Relaxed structures from a DFT study of an O dangling bond (backed by one Si) near the interface of SiO2 on Si(001) (model 4)

They can include metastable forms and reference structures, such as a clean host or a free molecule. Learned potentials proposed many of the starting structures, and made any amorphous part.

A periodic cell (H5O109Si165, charge -1), relaxed in r2SCAN:
279
Lattice="11.5491 0 0 0 11.5491 0 0.6552 -0.0234 34.7783" pbc="T T T"
Si 10.491 0.029 0.265
O 7.848 7.347 0.28
Si 6.183 11.157 0.419
O 9.948 1.527 0.572
Si 6.293 7.707 0.6
Si 1.311 0.02 0.835
Si 1.337 4.007 0.772
O 6.272 1.165 0.932
Si 10.485 4.226 0.935
O 5.642 6.27 1.01
Si 1.57 7.761 1.103
Si 10.723 7.756 1.116
O 9.712 10.787 1.454
O 5.966 3.746 1.712
Si 1.888 1.996 2.017
Si 9.846 2.296 2.045
Si 6.057 9.515 2.109
Si 6.009 2.17 2.192
Si 2.022 5.753 2.234
Si 1.975 9.742 2.239
Si 5.904 5.286 2.277
Si 9.995 5.942 2.372
Si 9.919 9.476 2.415
Si 3.931 1.894 3.341
Si 4.046 9.611 3.403
Si 7.958 1.948 3.478
Si 7.916 5.744 3.493
Si 0.12 1.959 3.551
Si 3.971 5.651 3.564
Si 7.89 9.522 3.582
Si 0.259 5.777 3.78
Si 0.231 9.662 3.793
Si 4.007 7.672 4.814
Si 4.028 11.541 4.782
Si 7.929 11.537 4.832
Si 3.961 3.726 4.882
Si 7.936 3.833 4.893
Si 7.847 7.619 4.929
Si 0.188 0.083 4.998
Si 0.178 3.805 5.008
Si 0.224 7.707 5.076
Si 5.962 0.01 6.168
Si 5.944 3.803 6.19
Si 5.903 7.663 6.232
Si 2.161 0.006 6.267
Si 9.785 0.001 6.293
Si 2.113 3.773 6.325
Si 9.794 3.827 6.323
Si 2.178 7.685 6.329
Si 9.776 7.663 6.301
Si 5.961 1.904 7.587
Si 2.135 5.729 7.644
Si 5.92 5.726 7.575
Si 2.14 9.629 7.649
Si 5.936 9.62 7.556
Si 9.784 9.601 7.627
Si 2.136 1.882 7.688
Si 9.781 1.904 7.667
Si 9.794 5.75 7.658
Si 0.175 1.885 9.002
Si 4.071 1.913 9.007
Si 7.851 1.909 8.997
Si 0.188 5.739 8.982
Si 4.048 5.725 9
Si 7.841 5.746 8.956
Si 0.174 9.589 8.974
Si 4.064 9.621 9.002
Si 7.843 9.596 8.951
Si 7.856 3.849 10.341
Si 4.051 7.66 10.34
Si 7.85 7.665 10.317
Si 11.731 7.655 10.338
Si 7.845 11.507 10.314
Si 11.697 11.508 10.344
Si 4.057 -0.002 10.364
Si 4.056 3.826 10.387
Si 11.724 3.823 10.352
Si 2.1 3.815 11.708
Si 9.781 3.853 11.699
Si 2.114 7.633 11.689
Si 5.963 7.648 11.723
Si 9.783 7.656 11.673
Si 2.09 11.505 11.665
Si 5.976 11.537 11.727
Si 9.75 11.522 11.682
Si 5.98 3.847 11.751
Si 2.063 1.87 13.023
Si 9.712 1.918 13.027
Si 2.11 9.571 13.005
Si 5.934 9.589 13.041
Si 9.778 9.583 13.014
Si 6.031 1.919 13.088
Si 2.11 5.724 13.096
Si 5.987 5.749 13.148
Si 9.786 5.764 13.096
Si 4.042 1.809 14.289
Si 11.63 1.891 14.33
Si 11.729 9.597 14.327
Si 4.006 9.512 14.389
Si 7.858 9.617 14.368
Si 4.036 5.694 14.476
Si 11.715 5.772 14.454
Si 7.907 2.004 14.57
Si 7.909 5.781 14.552
Si 3.986 3.662 15.687
Si 11.619 3.784 15.722
Si 4.062 11.456 15.671
Si 7.933 11.509 15.742
Si 11.705 11.518 15.668
Si 3.99 7.63 15.82
Si 7.839 7.778 15.816
Si 11.707 7.75 15.773
Si 8.013 3.946 16.081
Si 2.113 0.284 16.895
Si 2.023 3.362 16.862
Si 5.992 0.046 17.017
Si 9.781 8.139 17.084
Si 9.849 11.254 17.076
O 6.794 4.007 17.213
Si 5.916 7.606 17.167
Si 2.045 7.711 17.163
O 2.052 1.828 17.443
Si 5.443 3.115 17.424
Si 9.974 3.964 17.412
O 5.957 1.585 17.53
O 9.847 9.697 17.615
H 5.956 6.266 17.804
O 1.964 4.325 18.162
O 2.157 10.89 18.206
O 9.916 0.707 18.367
O 9.751 7.199 18.417
O 6.073 10.644 18.35
Si 1.858 5.88 18.581
O 4.628 3.311 18.815
Si 2.437 9.41 18.796
Si 5.59 9.174 18.866
Si 9.825 2.218 18.982
Si 10.364 5.789 18.966
O 4.002 9.252 19.179
O 0.397 6.015 19.28
O 3.134 6.108 19.529
O 8.389 2.367 19.725
O 10.984 2.466 20.099
O 1.621 9.425 20.196
O 6.331 8.786 20.259
H 10.141 9.607 20.321
Si 4.555 2.794 20.357
O 9.659 5.523 20.398
O 6.01 2.251 20.747
O 5.426 6.332 20.682
O 0.869 0.421 20.754
O 3.59 1.565 20.796
Si 3.948 5.707 20.853
Si 7.547 2.422 21.103
O 4.087 4.123 21.148
Si 6.316 7.537 21.301
Si 11.671 1.72 21.363
Si 1.357 10.538 21.357
O 7.821 7.038 21.51
Si 9.294 6.421 21.708
Si 10.325 9.249 21.731
O 7.723 3.832 21.88
O 10.348 7.628 21.897
O 3.077 6.342 22.037
O 8.017 1.27 22.137
O 2.715 10.933 22.15
Si 3.615 0.75 22.245
O 0.998 2.792 22.21
O 11.743 9.867 22.269
O 10.596 1.099 22.385
H 4.976 0.353 22.594
O 9.064 9.854 22.552
O 5.643 7.933 22.705
O 9.329 5.474 23.026
Si 9.247 1.373 23.204
Si 8.418 4.162 23.309
O 3.041 1.758 23.389
Si 1.901 2.896 23.577
Si 2.804 5.962 23.576
O 2.525 4.38 23.737
O 9.286 2.884 23.795
O 1.514 6.835 24.017
Si 8.676 10.244 24.074
Si 5.338 7.508 24.236
O 9.09 0.249 24.337
O 7.09 10.124 24.291
O 7.289 4.439 24.422
O 4.16 6.402 24.359
O 1.032 2.61 24.913
O 6.697 6.915 24.899
O 4.943 8.843 25.047
O 9.494 9.245 25.021
Si 0.87 7.053 25.479
Si 6.047 9.943 25.522
Si 7.17 5.538 25.598
O 11.125 6.087 25.683
O 11.912 8.57 25.774
O 5.245 11.302 25.837
O 5.351 2.331 25.899
H 5.543 3.208 26.251
O 8.595 5.652 26.327
Si 10.432 9.028 26.313
Si 0.895 2.262 26.489
O 2.058 6.597 26.472
O 11.217 1.242 26.699
O 6.055 5.057 26.677
Si 5.53 1.019 26.816
O 6.918 9.386 26.77
Si 9.996 6.223 26.855
O 2.243 1.537 26.991
O 9.85 7.799 27.2
O 10.428 10.355 27.183
O 7.001 0.808 27.417
O 0.666 3.582 27.396
Si 10.629 0.255 27.843
Si 2.543 6.577 28.008
O 2.676 10.669 27.963
O 4.51 1.018 28.093
Si 5.65 5.803 28.083
O 4.057 6.043 28.096
Si 2.933 0.713 28.191
O 10.504 5.413 28.152
O 6.489 7.176 28.163
Si 6.392 8.801 28.195
O 4.81 9.144 28.168
O 9.324 0.919 28.448
Si 11.844 4.61 28.588
O 2.425 8.085 28.566
Si 3.34 9.405 28.722
Si 7.766 1.088 28.824
O 1.548 5.611 28.831
O 11.65 0.031 29.066
O 7.527 2.677 29.125
O 6.061 4.856 29.294
O 7.187 9.452 29.393
O 2.333 1.144 29.652
O 7.312 0.213 30.046
O 11.546 3.896 29.992
Si 6.712 3.63 30.112
Si 0.961 0.536 30.318
O 3.467 9.75 30.283
O 5.476 2.862 30.838
Si 7.185 10.239 30.878
O 11.695 1.614 31.195
O 7.695 4.21 31.265
O 1.294 10.841 31.291
Si 11.627 3.205 31.44
O 6.868 8.601 31.601
Si 2.564 9.9 31.6
O 8.636 10.506 31.678
O 5.916 10.862 31.751
O 2.063 8.454 32.129
O 1.379 3.6 32.287
O 4.485 7.429 32.264
Si 5.03 2.843 32.391
O 10.394 3.652 32.377
Si 6.089 7.626 32.563
O 3.852 3.893 32.669
O 6.69 6.112 32.69
O 3.514 10.542 32.724
O 4.582 1.373 32.826
Si 7.254 4.607 32.779
O 2.295 5.957 32.879
Si 3.013 7.403 32.922
Si 4.917 11.333 32.868
Si 9.215 10.304 33.147
Si 2.434 4.377 33.21
O 9.649 8.746 33.221
O 6.229 3.458 33.285
O 10.278 6.183 33.307
O 10.587 11.114 33.581
Si 10.042 4.593 33.652
O 8.446 4.471 33.859
O 6.165 8.223 34.088
Si 9.88 7.499 34.189
O 8.107 10.748 34.267
H 2.738 0.03 34.372
O 5.454 11.041 34.371
O 3.065 7.834 34.481

A periodic cell (H5O109Si165, charge -1), relaxed in r2SCAN:
279
Lattice="11.5491 0 0 0 11.5491 0 0.6552 -0.0234 34.7783" pbc="T T T"
Si 10.497 0.009 0.235
O 7.753 7.326 0.226
Si 6.179 11.183 0.365
O 9.937 1.501 0.542
Si 6.184 7.692 0.486
Si 1.334 3.956 0.78
Si 1.316 11.545 0.787
O 6.265 1.171 0.915
Si 10.487 4.202 0.92
O 5.552 6.308 1.061
Si 1.486 7.698 1.058
Si 10.638 7.709 1.069
O 9.713 10.76 1.412
O 5.92 3.751 1.686
Si 1.872 1.954 2.014
Si 9.831 2.271 2.016
Si 6.003 9.506 2.01
Si 5.988 2.177 2.172
Si 1.989 5.721 2.226
Si 1.94 9.692 2.175
Si 5.857 5.287 2.278
Si 9.956 5.907 2.357
Si 9.88 9.444 2.374
Si 3.915 1.873 3.33
Si 4.013 9.589 3.348
Si 0.094 1.921 3.534
Si 7.937 1.938 3.453
Si 7.88 5.718 3.477
Si 7.835 9.5 3.513
Si 3.931 5.628 3.569
Si 0.2 9.627 3.746
Si 0.223 5.748 3.765
Si 3.983 7.663 4.789
Si 4.001 11.51 4.752
Si 7.893 11.51 4.789
Si 3.93 3.702 4.877
Si 7.91 3.813 4.88
Si 7.818 7.611 4.892
Si 0.158 0.042 4.971
Si 0.149 3.774 4.989
Si 0.201 7.685 5.051
Si 5.935 11.535 6.141
Si 5.919 3.782 6.178
Si 5.881 7.649 6.209
Si 2.134 11.53 6.242
Si 2.082 3.751 6.314
Si 9.769 3.805 6.308
Si 2.155 7.673 6.307
Si 9.748 7.651 6.271
Si 9.751 11.521 6.26
Si 5.916 9.602 7.54
Si 5.937 1.88 7.568
Si 9.755 1.876 7.644
Si 2.114 5.715 7.625
Si 5.899 5.711 7.557
Si 9.772 5.737 7.634
Si 2.118 9.611 7.634
Si 9.759 9.582 7.608
Si 2.109 1.856 7.671
Si 7.822 5.732 8.939
Si 7.823 9.58 8.939
Si 4.047 1.893 8.991
Si 7.829 1.888 8.981
Si 11.698 1.864 8.986
Si 4.027 5.711 8.984
Si 11.715 5.728 8.963
Si 4.043 9.605 8.988
Si 11.7 9.575 8.959
Si 7.839 3.833 10.324
Si 11.704 3.809 10.333
Si 4.034 7.646 10.329
Si 7.833 7.649 10.307
Si 11.712 7.642 10.326
Si 7.828 11.491 10.306
Si 11.677 11.491 10.335
Si 4.038 3.811 10.37
Si 4.038 11.531 10.354
Si 2.081 3.804 11.694
Si 5.963 3.835 11.738
Si 9.764 3.842 11.687
Si 2.097 7.622 11.68
Si 5.946 7.636 11.715
Si 9.766 7.645 11.666
Si 2.073 11.493 11.658
Si 5.959 11.524 11.719
Si 9.733 11.509 11.677
Si 2.049 1.861 13.015
Si 9.701 1.909 13.02
Si 2.096 9.56 13
Si 5.922 9.577 13.037
Si 9.764 9.572 13.011
Si 6.018 1.909 13.078
Si 2.095 5.713 13.089
Si 5.973 5.738 13.14
Si 9.773 5.754 13.089
Si 4.03 1.803 14.282
Si 11.618 1.886 14.329
Si 11.717 9.59 14.327
Si 3.993 9.503 14.385
Si 7.846 9.608 14.369
Si 4.023 5.687 14.473
Si 7.897 5.773 14.547
Si 11.703 5.766 14.451
Si 7.896 1.997 14.562
Si 3.978 3.654 15.685
Si 11.61 3.78 15.725
Si 4.052 11.45 15.665
Si 7.925 11.505 15.742
Si 11.695 11.514 15.669
Si 3.982 7.624 15.823
Si 11.701 7.745 15.776
Si 7.832 7.769 15.818
Si 8.005 3.938 16.078
Si 2.106 0.282 16.893
Si 2.017 3.36 16.863
Si 5.982 0.041 17.014
Si 9.775 8.138 17.087
Si 9.841 11.256 17.083
O 6.788 3.996 17.212
Si 5.91 7.599 17.173
Si 2.04 7.709 17.172
O 2.045 1.825 17.444
Si 5.434 3.111 17.427
Si 9.964 3.963 17.416
O 5.939 1.577 17.535
O 9.835 9.697 17.617
H 5.946 6.258 17.809
O 1.972 4.326 18.162
O 2.156 10.89 18.207
O 6.068 10.638 18.346
O 9.911 0.711 18.376
O 9.751 7.201 18.424
Si 1.86 5.878 18.592
O 4.634 3.319 18.825
Si 2.438 9.413 18.803
Si 5.591 9.171 18.873
Si 9.837 2.222 18.995
Si 10.359 5.79 18.973
O 4.003 9.248 19.185
O 0.395 6.005 19.287
O 3.128 6.107 19.553
O 8.421 2.374 19.776
O 11.022 2.48 20.087
O 1.633 9.443 20.212
O 6.334 8.803 20.272
H 10.161 9.617 20.324
Si 4.571 2.808 20.369
O 9.657 5.53 20.409
O 5.43 6.362 20.709
O 0.894 0.443 20.774
O 3.606 1.581 20.814
O 6.028 2.265 20.758
Si 3.958 5.722 20.871
Si 7.558 2.432 21.14
O 4.109 4.138 21.163
Si 6.326 7.563 21.326
Si 11.695 1.748 21.368
Si 1.373 10.556 21.372
O 7.829 7.055 21.528
Si 9.302 6.433 21.719
Si 10.342 9.259 21.734
O 7.72 3.84 21.927
O 10.36 7.638 21.902
O 3.101 6.361 22.063
O 8.015 1.281 22.183
O 1.013 2.819 22.23
O 2.73 10.949 22.172
Si 3.628 0.768 22.263
O 11.754 9.884 22.279
O 10.601 1.135 22.374
H 4.988 0.373 22.617
O 9.079 9.867 22.554
O 5.676 7.972 22.741
O 9.342 5.486 23.04
Si 9.268 1.389 23.224
Si 8.434 4.178 23.345
O 3.056 1.782 23.404
Si 1.923 2.927 23.595
Si 2.838 5.994 23.606
O 9.304 2.895 23.826
O 2.553 4.41 23.764
O 1.547 6.873 24.038
Si 8.723 10.251 24.085
Si 5.385 7.547 24.277
O 7.139 10.152 24.333
O 9.154 0.252 24.352
O 4.195 6.449 24.386
O 7.329 4.463 24.481
O 1.059 2.637 24.938
O 6.747 6.944 24.928
O 9.543 9.225 25.008
O 5.013 8.877 25.117
Si 0.913 7.082 25.505
Si 7.227 5.577 25.647
Si 6.107 9.997 25.574
O 11.169 6.12 25.718
O 11.957 8.6 25.819
O 5.304 2.409 25.94
O 5.312 11.369 25.866
H 5.514 3.285 26.289
Si 10.46 9.047 26.321
O 8.657 5.678 26.368
Si 0.953 2.299 26.518
O 2.109 6.594 26.474
Si 5.544 1.098 26.84
O 11.297 1.258 26.763
O 6.126 5.128 26.751
O 6.983 9.51 26.849
Si 10.053 6.252 26.902
O 2.316 1.592 27.005
O 10.381 10.404 27.148
O 9.894 7.831 27.235
O 7.042 0.977 27.423
O 0.716 3.616 27.422
Si 10.666 0.259 27.866
O 2.732 10.696 27.917
Si 2.607 6.612 28.007
O 4.551 1.037 28.139
Si 5.735 5.926 28.138
O 4.14 6.149 28.11
Si 2.967 0.732 28.201
O 10.582 5.452 28.201
O 6.593 7.289 28.171
O 4.884 9.222 28.248
Si 6.465 8.898 28.27
O 9.381 0.989 28.476
O 2.457 8.132 28.511
Si 11.924 4.642 28.628
Si 3.373 9.439 28.709
Si 7.843 1.333 28.777
O 1.638 5.636 28.849
O 7.621 2.906 29.08
O 11.652 11.452 29.09
O 6.127 5.022 29.38
O 7.272 9.626 29.446
O 2.31 1.109 29.651
O 11.662 3.917 30.034
O 7.326 0.545 30.073
Si 6.748 3.757 30.139
Si 0.956 0.469 30.332
O 3.421 9.77 30.269
O 5.474 2.936 30.739
Si 7.31 10.604 30.738
O 11.613 1.56 31.113
O 6.824 7.779 31.341
Si 11.662 3.138 31.445
O 7.697 4.196 31.368
O 1.319 10.828 31.367
Si 2.542 9.792 31.607
O 8.678 10.558 31.625
O 6.013 10.611 31.697
O 2.002 8.328 32.041
O 4.35 7.136 32.232
Si 5.025 2.673 32.276
O 1.44 3.334 32.326
O 4.522 1.157 32.432
O 10.439 3.63 32.368
Si 5.984 7.21 32.495
O 3.9 3.727 32.746
O 3.581 10.298 32.73
Si 4.938 11.17 32.746
O 2.166 5.77 32.827
Si 7.19 4.335 32.914
Si 2.894 7.224 32.859
O 6.347 5.681 33.055
Si 9.22 10.298 33.119
O 6.294 3.006 33.226
Si 2.448 4.217 33.217
O 9.597 8.732 33.174
O 10.124 6.122 33.274
O 10.599 11.086 33.547
Si 10.01 4.528 33.652
O 8.442 4.242 33.932
O 6.085 8.096 33.922
Si 9.777 7.461 34.134
O 8.104 10.775 34.206
H 2.75 0.031 34.321
O 5.483 11.104 34.261
O 2.918 7.701 34.407

A periodic cell (H5O109Si165, net moment 1 μB), relaxed in r2SCAN:
279
Lattice="11.5491 0 0 0 11.5491 0 0.6552 -0.0234 34.7783" pbc="T T T"
Si 10.501 0.017 0.23
O 7.755 7.335 0.233
Si 6.178 11.196 0.356
O 9.95 1.512 0.541
Si 6.189 7.704 0.498
Si 1.337 3.955 0.777
Si 1.321 11.545 0.78
O 6.263 1.182 0.911
Si 10.49 4.212 0.915
O 5.552 6.327 1.085
Si 1.487 7.696 1.056
Si 10.637 7.716 1.059
O 9.715 10.772 1.412
O 5.92 3.76 1.692
Si 1.873 1.954 2.014
Si 9.834 2.28 2.014
Si 6.005 9.524 2.008
Si 5.989 2.184 2.17
Si 1.992 5.719 2.226
Si 1.946 9.693 2.17
Si 5.857 5.293 2.289
Si 9.954 5.918 2.354
Si 9.88 9.452 2.368
Si 3.913 1.875 3.331
Si 4.016 9.593 3.346
Si 0.096 1.924 3.537
Si 7.94 1.941 3.453
Si 7.886 5.723 3.486
Si 7.838 9.505 3.512
Si 3.926 5.631 3.577
Si 0.205 9.629 3.74
Si 0.223 5.749 3.764
Si 3.985 7.666 4.791
Si 4.003 11.511 4.753
Si 7.893 11.516 4.789
Si 3.934 3.7 4.88
Si 7.91 3.815 4.881
Si 7.815 7.619 4.894
Si 0.156 0.045 4.969
Si 0.151 3.778 4.99
Si 0.196 7.689 5.048
Si 5.936 11.536 6.141
Si 5.92 3.782 6.182
Si 5.881 7.652 6.212
Si 2.134 11.53 6.239
Si 2.083 3.756 6.316
Si 9.77 3.806 6.311
Si 2.154 7.675 6.305
Si 9.747 7.654 6.272
Si 9.752 11.522 6.26
Si 5.916 9.605 7.541
Si 5.937 1.879 7.569
Si 9.757 1.879 7.644
Si 2.112 5.719 7.624
Si 5.9 5.713 7.558
Si 9.771 5.741 7.634
Si 2.114 9.613 7.631
Si 9.759 9.587 7.609
Si 2.108 1.856 7.667
Si 7.821 5.733 8.94
Si 7.823 9.58 8.939
Si 4.046 1.894 8.988
Si 7.829 1.888 8.98
Si 11.7 1.865 8.984
Si 4.027 5.715 8.982
Si 11.714 5.729 8.962
Si 4.043 9.606 8.984
Si 11.701 9.575 8.958
Si 7.84 3.834 10.322
Si 11.704 3.811 10.33
Si 4.032 7.648 10.327
Si 11.712 7.644 10.324
Si 7.834 7.651 10.306
Si 4.034 11.53 10.349
Si 7.83 11.493 10.304
Si 11.678 11.493 10.331
Si 4.034 3.812 10.365
Si 2.081 3.807 11.691
Si 5.96 3.836 11.733
Si 9.765 3.843 11.685
Si 2.096 7.622 11.677
Si 5.946 7.636 11.712
Si 9.767 7.644 11.663
Si 2.072 11.493 11.655
Si 5.957 11.524 11.714
Si 9.735 11.511 11.675
Si 2.046 1.863 13.01
Si 9.698 1.911 13.017
Si 2.096 9.559 12.996
Si 5.921 9.578 13.031
Si 9.766 9.572 13.006
Si 6.014 1.909 13.072
Si 2.095 5.714 13.087
Si 5.972 5.738 13.137
Si 9.773 5.755 13.087
Si 4.026 1.806 14.28
Si 11.617 1.889 14.327
Si 11.719 9.589 14.325
Si 11.703 5.767 14.449
Si 3.994 9.502 14.384
Si 7.848 9.607 14.364
Si 4.022 5.69 14.472
Si 7.897 5.772 14.544
Si 7.893 1.998 14.559
Si 3.977 3.656 15.682
Si 11.603 3.782 15.723
Si 4.053 11.45 15.659
Si 7.926 11.505 15.733
Si 11.695 11.514 15.66
Si 3.983 7.625 15.826
Si 11.706 7.745 15.775
Si 7.83 7.768 15.814
Si 8.003 3.939 16.08
Si 2.105 0.283 16.891
Si 2.013 3.363 16.86
Si 5.985 0.042 17.012
Si 9.776 8.136 17.083
Si 9.842 11.257 17.081
O 6.782 4.001 17.207
Si 5.912 7.601 17.177
Si 2.041 7.71 17.177
O 2.043 1.827 17.432
Si 5.431 3.112 17.429
Si 9.963 3.963 17.421
O 5.945 1.58 17.519
O 9.835 9.697 17.606
H 5.952 6.256 17.805
O 1.967 4.329 18.156
O 2.154 10.891 18.2
O 6.075 10.639 18.34
O 9.914 0.712 18.368
O 9.75 7.2 18.416
Si 1.861 5.878 18.598
O 4.624 3.308 18.821
Si 2.438 9.417 18.807
Si 5.595 9.176 18.878
Si 9.845 2.22 19
Si 10.358 5.793 18.977
O 4.005 9.255 19.175
O 0.393 6.009 19.284
O 3.131 6.103 19.554
O 8.434 2.369 19.783
O 11.041 2.48 20.076
O 1.637 9.446 20.212
O 6.335 8.812 20.277
H 10.167 9.619 20.325
Si 4.574 2.806 20.372
O 9.653 5.534 20.408
O 6.035 2.263 20.739
O 5.43 6.375 20.707
O 0.904 0.445 20.779
O 3.609 1.583 20.823
Si 3.963 5.725 20.875
Si 7.561 2.429 21.143
O 4.124 4.141 21.161
Si 6.327 7.572 21.333
Si 11.702 1.75 21.368
Si 1.379 10.557 21.38
O 7.83 7.061 21.529
Si 9.301 6.436 21.723
Si 10.345 9.259 21.735
O 7.718 3.838 21.927
O 10.364 7.637 21.899
O 3.103 6.359 22.066
O 8.01 1.278 22.189
O 1.013 2.823 22.234
O 2.738 10.945 22.175
Si 3.63 0.769 22.273
O 11.758 9.884 22.282
O 10.595 1.138 22.358
H 4.992 0.379 22.627
O 9.082 9.866 22.554
O 5.678 7.981 22.748
O 9.341 5.487 23.04
Si 9.27 1.389 23.222
Si 8.435 4.176 23.345
O 3.049 1.778 23.412
Si 1.921 2.928 23.6
Si 2.842 5.993 23.61
O 9.307 2.895 23.823
O 2.561 4.407 23.768
O 1.547 6.868 24.04
Si 8.732 10.251 24.086
Si 5.39 7.551 24.284
O 7.148 10.156 24.341
O 9.166 0.251 24.351
O 4.197 6.456 24.39
O 7.331 4.459 24.483
O 1.051 2.643 24.941
O 6.753 6.943 24.93
O 9.55 9.223 25.006
O 5.027 8.878 25.134
Si 0.913 7.075 25.507
Si 7.229 5.575 25.646
Si 6.115 10.007 25.58
O 11.167 6.115 25.721
O 11.962 8.593 25.824
O 5.262 2.421 25.922
O 5.315 11.377 25.865
H 5.481 3.299 26.257
Si 10.465 9.043 26.321
O 8.655 5.673 26.377
Si 0.944 2.304 26.52
O 2.108 6.582 26.477
O 6.123 5.127 26.748
Si 5.529 1.118 26.826
O 11.28 1.273 26.772
Si 10.052 6.25 26.906
O 6.991 9.539 26.867
O 2.301 1.586 27.005
O 10.388 10.402 27.145
O 9.892 7.831 27.236
O 7.034 1.034 27.404
O 0.719 3.621 27.429
Si 10.662 0.256 27.866
O 2.729 10.697 27.923
Si 2.607 6.608 28.008
O 4.546 1.045 28.132
Si 5.734 5.927 28.131
O 4.14 6.145 28.118
Si 2.962 0.735 28.2
O 10.581 5.455 28.208
O 6.589 7.293 28.167
Si 6.465 8.901 28.269
O 4.886 9.231 28.253
O 9.366 0.962 28.488
O 2.46 8.131 28.507
Si 11.924 4.646 28.632
Si 3.372 9.439 28.705
Si 7.835 1.348 28.764
O 1.638 5.639 28.86
O 7.649 2.918 29.105
O 11.65 11.453 29.09
O 6.138 5.032 29.38
O 7.26 9.582 29.489
O 2.31 1.109 29.655
O 7.282 0.547 30.044
O 11.662 3.919 30.04
Si 6.755 3.771 30.142
Si 0.955 0.469 30.33
O 3.423 9.759 30.271
O 5.48 2.944 30.735
Si 7.31 10.626 30.725
O 11.609 1.555 31.117
Si 11.659 3.134 31.443
O 7.685 4.215 31.387
O 6.856 7.627 31.37
O 1.32 10.827 31.369
Si 2.538 9.787 31.602
O 8.678 10.586 31.616
O 6.029 10.562 31.709
O 1.997 8.32 32.04
O 4.347 7.132 32.231
Si 5.029 2.648 32.261
O 1.434 3.323 32.335
O 4.532 1.128 32.392
O 10.437 3.629 32.371
Si 5.961 7.139 32.545
O 3.583 10.277 32.732
Si 4.941 11.147 32.735
O 3.903 3.694 32.755
O 2.176 5.756 32.823
Si 7.183 4.298 32.934
Si 2.883 7.217 32.854
O 6.306 5.625 33.115
Si 9.219 10.314 33.109
O 6.3 2.959 33.223
Si 2.453 4.201 33.212
O 9.578 8.742 33.165
O 10.105 6.125 33.272
O 10.601 11.09 33.545
Si 10.004 4.529 33.648
O 8.441 4.228 33.946
O 6.087 8.079 33.922
Si 9.769 7.47 34.124
O 8.104 10.788 34.201
H 2.758 0.032 34.316
O 5.482 11.107 34.256
O 2.918 7.689 34.405
